Relaxed crystal structures

V2MnFe (Fm-3m), relaxed in r2SCAN:
{"group": "Fm-3m", "cell": {"a": 5.961}, "sites": [["Mn", "4a", 0, 0, 0], ["Fe", "4b", 0.5, 0.5, 0.5], ["V", "8c", 0.25, 0.25, 0.25]]}

V2MnFe (Fm-3m), no spin, relaxed in r2SCAN:
{"group": "Fm-3m", "cell": {"a": 5.693}, "sites": [["Mn", "4a", 0, 0, 0], ["Fe", "4b", 0.5, 0.5, 0.5], ["V", "8c", 0.25, 0.25, 0.25]]}

W4Mn3Fe5 (P-6m2), relaxed in r2SCAN:
{"group": "P-6m2", "cell": {"a": 4.75, "c": 7.815}, "sites": [["W", "2h", "1/3", "2/3", 0.189], ["W", "2i", "2/3", "1/3", 0.3116], ["Fe", "2g", 0, 0, 0.2443], ["Mn", "3j", 0.8281, 0.1719, 0], ["Fe", "3k", 0.1693, 0.8307, 0.5]]}

Ti4Mn3Fe5 (P-6m2), relaxed in r2SCAN:
{"group": "P-6m2", "cell": {"a": 4.867, "c": 7.877}, "sites": [["Ti", "2h", "1/3", "2/3", 0.1911], ["Ti", "2i", "2/3", "1/3", 0.3157], ["Fe", "2g", 0, 0, 0.2521], ["Mn", "3j", 0.8295, 0.1705, 0], ["Fe", "3k", 0.1688, 0.8312, 0.5]]}

MnFeN2 (P-3m1), relaxed in r2SCAN:
{"group": "P-3m1", "cell": {"a": 2.833, "c": 5.065}, "sites": [["Mn", "1a", 0, 0, 0], ["Fe", "1b", 0, 0, 0.5], ["N", "2d", "1/3", "2/3", 0.2278]]}

Mn2Fe3Si (P63/mmc), relaxed in r2SCAN:
{"group": "P6_3/mmc", "cell": {"a": 4.786, "c": 7.661}, "sites": [["Mn", "4f", "1/3", "2/3", 0.0629], ["Si", "2a", 0, 0, 0], ["Fe", "6h", 0.8302, 0.6604, 0.25]]}

Mn2Fe3Be (P63/mmc), relaxed in r2SCAN:
{"group": "P6_3/mmc", "cell": {"a": 4.73, "c": 7.393}, "sites": [["Mn", "4f", "1/3", "2/3", 0.0602], ["Be", "2a", 0, 0, 0], ["Fe", "6h", 0.8321, 0.6642, 0.25]]}

Mn2Fe3Si (P4/nmm), relaxed in r2SCAN:
{"group": "P4/nmm", "origin": 1, "cell": {"a": 4.053, "c": 8.668}, "sites": [["Mn", "2a", 0, 0, 0], ["Mn", "2c", 0, 0.5, 0.1717], ["Si", "2c", 0, 0.5, 0.8095], ["Fe", "4f", 0, 0, 0.3379], ["Fe", "2c", 0, 0.5, 0.5001]]}

Mn2Fe3Si (P4mm), relaxed in r2SCAN:
{"group": "P4mm", "cell": {"a": 4.129, "c": 8.445}, "sites": [["Mn", "2c", 0.5, 0, 0], ["Mn", "1a", 0, 0, 0.1699], ["Si", "1b", 0.5, 0.5, 0.1892], ["Fe", "2c", 0.5, 0, 0.3362], ["Si", "1a", 0, 0, 0.4873], ["Fe", "1b", 0.5, 0.5, 0.4942], ["Fe", "2c", 0.5, 0, 0.6541], ["Fe", "1a", 0, 0, 0.8056], ["Mn", "1b", 0.5, 0.5, 0.829]]}

Mn2Fe3Si (R-3m), relaxed in r2SCAN:
{"group": "R-3m", "cell": {"a": 4.794, "c": 11.46}, "sites": [["Mn", "6c", 0, 0, 0.3752], ["Si", "3a", 0, 0, 0], ["Fe", "9d", 0.5, 0, 0.5]]}
